Relaxed crystal structures

Cr3C2 (Pnma), relaxed in PBEsol:
{"group": "Pnma", "cell": {"a": 5.422, "b": 2.761, "c": 11.353}, "sites": [["Cr", "4c", 0.0144, 0.25, 0.0972], ["Cr", "4c", 0.1858, 0.25, 0.7264], ["Cr", "4c", 0.3677, 0.25, 0.9318], ["C", "4c", 0.098, 0.25, 0.2976], ["C", "4c", 0.2389, 0.25, 0.5488]]}
